Computed properties of AlHfBi (P4/nmm)

This crystal was derived from MgHfBi (P4/nmm; itself a constructed crystal) by replacing Mg by Al.

How was it computed?
We optimised the atoms and lattice with plane-wave r2SCAN in our DFT code, keeping the symmetry. For comparison we relaxed it with the hybrid HSE06 (our DFT code), PBEsol (our DFT code) and the machine-learned potential PET-OMat-S.

Computing times, on virtual CPUs of a shared Intel Xeon server
Method | k-points | One run
r2SCAN (our DFT code) | 9×9×5 | 2 min on 1 CPU
PBEsol (our DFT code) | 9×9×5 | 95 s on 1 CPU
HSE06 (our DFT code) | 7×7×4 | 2.4 min on 4 CPUs
PET-OMat-S | n/a | under 1 s on 1 CPU
One run is the wall time to compute the 6-atom cell from scratch, at fixed geometry with those k-points, plus any analysis of its bands, orbitals and charges, which differs between methods.

HSE06 tends to make a metal's bands too wide and its moments too large, so a GGA is often nearer to measurement. The density of states is a broadened average over interpolated bands, and can be 20% or more from the value at the Fermi level itself.

Where are the atoms?
The crystal is tetragonal (P4/nmm). Its primitive cell in POSCAR format:
AlHfBi
1.0
4.4328 0 0
0 4.4328 0
0 0 7.0422
Al Hf Bi
2 2 2
Direct
0.5 0 0.2672
0 0.5 0.7328
0 0 0
0.5 0.5 0
0.5 0 0.6798
0 0.5 0.3202

What does the calculation predict?
Property | Method and value
Formation energy (eV/atom) | r2SCAN gives −0.160, HSE06 gives −0.198, PBEsol gives −0.178, PET-OMat-S gives −0.083
Volume per atom (Å³) | r2SCAN gives 23.06, HSE06 gives 22.95, PBEsol gives 22.60, PET-OMat-S gives 23.45
Bulk modulus (GPa) | PBEsol gives 77, PET-OMat-S gives 68
Density of states at E_F (states/eV per atom) | r2SCAN gives 0.33, HSE06 gives 0.25, PBEsol gives 0.38
Highest phonon at Γ (cm⁻¹) | r2SCAN gives 268, HSE06 gives 273, PBEsol gives 266, PET-OMat-S gives 258

It has no band gap in r2SCAN. It has none in HSE06 either. VdW-DF2 in the program VASP disagrees on the volume per atom, giving 25.57 Å³.

What is known of its stability?
At 0 K, r2SCAN finds no imaginary vibration at the zone centre.